Relaxed structures from a DFT study of an adatom of K on free-standing monolayer 1T-SnS2

They can include metastable forms and reference structures, such as a clean host or a free molecule. Learned potentials proposed many of the starting structures, and made any amorphous part.

A slab (KS72Sn36, charge -1), relaxed in r2SCAN+rVV10:
109
Lattice="21.931 0 0 -10.9655 18.9928 0 0 0 19" pbc="T T F"
S 1.887 1.089 6.905
S 20.046 1.089 6.903
S 10.969 16.816 6.904
S 5.49 1.077 6.956
S 9.162 1.066 6.99
S 12.77 1.067 6.989
S 16.442 1.078 6.954
S 0.001 4.226 6.957
S 3.679 4.214 6.953
S 7.325 4.229 6.982
S 10.966 4.206 6.992
S 14.607 4.229 6.983
S 18.254 4.216 6.954
S -1.811 7.402 6.983
S 1.811 7.402 6.981
S 5.506 7.401 6.984
S 9.127 7.393 6.99
S 12.807 7.394 6.992
S 16.428 7.402 6.989
S 0 10.537 6.998
S 7.31 10.525 6.983
S 10.967 10.536 6.982
S 14.624 10.527 6.99
S -3.655 10.553 6.999
S 3.655 10.552 6.994
S -5.46 13.724 6.987
S -1.841 13.726 7
S 1.841 13.726 6.997
S 5.461 13.725 6.979
S 9.157 13.701 6.951
S 12.779 13.701 6.956
S -7.305 16.881 6.96
S -3.649 16.861 6.987
S 0 16.883 6.999
S 3.65 16.862 6.982
S 7.307 16.881 6.955
Sn 0.001 0 8.28
Sn 3.683 0.012 8.393
Sn 14.612 0.002 8.448
Sn 18.25 0.012 8.389
Sn 1.852 3.184 8.389
Sn 5.501 3.176 8.435
Sn 16.432 3.176 8.435
Sn 20.08 3.183 8.39
Sn -3.66 6.339 8.448
Sn 0.001 6.338 8.443
Sn 3.662 6.34 8.444
Sn 10.966 12.643 8.435
Sn 7.307 12.654 8.442
Sn -5.476 15.825 8.448
Sn 5.478 15.825 8.441
Sn 9.135 15.799 8.386
Sn 12.798 15.798 8.392
Sn 7.321 0.002 8.451
Sn 10.967 0 8.465
Sn 9.144 3.168 8.461
Sn 12.79 3.168 8.461
Sn 7.315 6.334 8.458
Sn 10.967 6.331 8.464
Sn 14.618 6.334 8.461
Sn -5.482 9.497 8.465
Sn -1.827 9.499 8.464
Sn 1.829 9.499 8.462
Sn 5.484 9.497 8.458
Sn 9.138 9.492 8.457
Sn 12.795 9.492 8.461
Sn -7.305 12.653 8.451
Sn -3.653 12.661 8.467
Sn 0.001 12.663 8.469
Sn 3.655 12.661 8.46
Sn -1.825 15.827 8.466
Sn 1.827 15.827 8.463
S 0.001 2.132 9.847
S -9.119 17.928 9.849
S 9.121 17.927 9.846
S 3.642 2.104 9.88
S 7.304 2.133 9.922
S 10.967 2.111 9.933
S 14.629 2.131 9.921
S 18.29 2.103 9.88
S -1.808 5.247 9.901
S 1.811 5.248 9.899
S 5.498 5.261 9.918
S 9.122 5.268 9.932
S 12.81 5.267 9.933
S 16.435 5.26 9.921
S 0.001 8.434 9.927
S 7.31 8.443 9.927
S 14.622 8.442 9.933
S -3.654 8.455 9.932
S 3.658 8.456 9.928
S 10.965 8.461 9.932
S -5.469 11.599 9.934
S -1.842 11.597 9.939
S 1.846 11.598 9.936
S 5.473 11.6 9.927
S 9.159 11.602 9.918
S 12.771 11.603 9.923
S -7.327 14.804 9.905
S -3.66 14.776 9.932
S 0.002 14.791 9.938
S 3.663 14.776 9.926
S 7.328 14.803 9.897
S 10.965 14.788 9.879
S -5.517 17.938 9.905
S -1.814 17.931 9.934
S 1.818 17.93 9.932
S 5.519 17.936 9.9
K 0 0.001 12.097

A slab (KS72Sn36, charge -1), relaxed in rev-vdW-DF2:
109
Lattice="22.0974 0 0 -11.0487 19.1369 0 0 0 19" pbc="T T F"
S 1.907 1.102 6.894
S 20.191 1.102 6.894
S 11.05 16.935 6.893
S 5.533 1.087 6.951
S 9.233 1.075 6.987
S 12.866 1.075 6.988
S 16.565 1.088 6.952
S 3.708 4.248 6.95
S 11.049 4.238 6.992
S 18.39 4.248 6.951
S 0.001 4.259 6.953
S 7.382 4.261 6.982
S 14.718 4.261 6.984
S 9.195 7.45 6.991
S 12.904 7.449 6.992
S -1.823 7.46 6.982
S 1.825 7.46 6.981
S 5.548 7.459 6.986
S 16.55 7.458 6.987
S -3.681 10.632 6.998
S 0.001 10.616 6.999
S 3.684 10.633 6.997
S 7.364 10.604 6.987
S 11.05 10.614 6.982
S 14.734 10.604 6.987
S -5.5 13.828 6.983
S -1.855 13.83 7
S 1.856 13.83 7
S 5.502 13.828 6.982
S 9.224 13.802 6.951
S 12.874 13.802 6.95
S -7.36 17.008 6.953
S -3.676 16.987 6.983
S 0.001 17.01 6.999
S 3.678 16.987 6.983
S 7.362 17.008 6.953
Sn 0.001 0 8.276
Sn 3.713 0.013 8.402
Sn 18.387 0.013 8.402
Sn 1.868 3.209 8.403
Sn 20.232 3.21 8.402
Sn 9.205 15.915 8.402
Sn 12.895 15.915 8.401
Sn 7.377 0.001 8.465
Sn 11.05 0.001 8.481
Sn 14.722 0.001 8.466
Sn 5.544 3.2 8.453
Sn 9.213 3.192 8.479
Sn 12.886 3.192 8.48
Sn 16.555 3.2 8.455
Sn -3.688 6.388 8.465
Sn 0.001 6.388 8.46
Sn 3.69 6.388 8.464
Sn 7.371 6.383 8.477
Sn 11.049 6.379 8.484
Sn 14.728 6.382 8.479
Sn -5.523 9.569 8.481
Sn -1.841 9.571 8.484
Sn 1.843 9.571 8.482
Sn 5.525 9.569 8.481
Sn 9.207 9.563 8.478
Sn 12.892 9.563 8.479
Sn -7.36 12.748 8.465
Sn 7.362 12.748 8.465
Sn 11.05 12.736 8.453
Sn -3.68 12.757 8.484
Sn 0.001 12.758 8.49
Sn 3.682 12.757 8.483
Sn -5.517 15.944 8.464
Sn -1.838 15.947 8.484
Sn 1.841 15.947 8.485
Sn 5.519 15.944 8.461
S 0 2.149 9.872
S 3.667 2.117 9.912
S 18.431 2.118 9.913
S -1.822 5.284 9.935
S 1.823 5.284 9.935
S -7.384 14.917 9.936
S 7.386 14.918 9.936
S 11.05 14.903 9.912
S -9.189 18.063 9.872
S -5.562 18.074 9.936
S 5.564 18.074 9.936
S 9.191 18.064 9.872
S 7.359 2.148 9.958
S 11.049 2.126 9.97
S 14.739 2.149 9.959
S 5.54 5.299 9.957
S 9.19 5.306 9.97
S 12.908 5.306 9.971
S 16.558 5.299 9.959
S -3.683 8.52 9.969
S 0.001 8.497 9.966
S 3.684 8.52 9.968
S 7.366 8.506 9.968
S 11.049 8.526 9.97
S 14.733 8.506 9.969
S -5.511 11.687 9.969
S -1.858 11.685 9.977
S 1.86 11.685 9.977
S 5.513 11.688 9.969
S 9.231 11.69 9.958
S 12.868 11.69 9.958
S -3.689 14.889 9.967
S 0.001 14.904 9.978
S 3.692 14.889 9.967
S -1.828 18.067 9.969
S 1.83 18.068 9.97
K 0 0.002 12.107
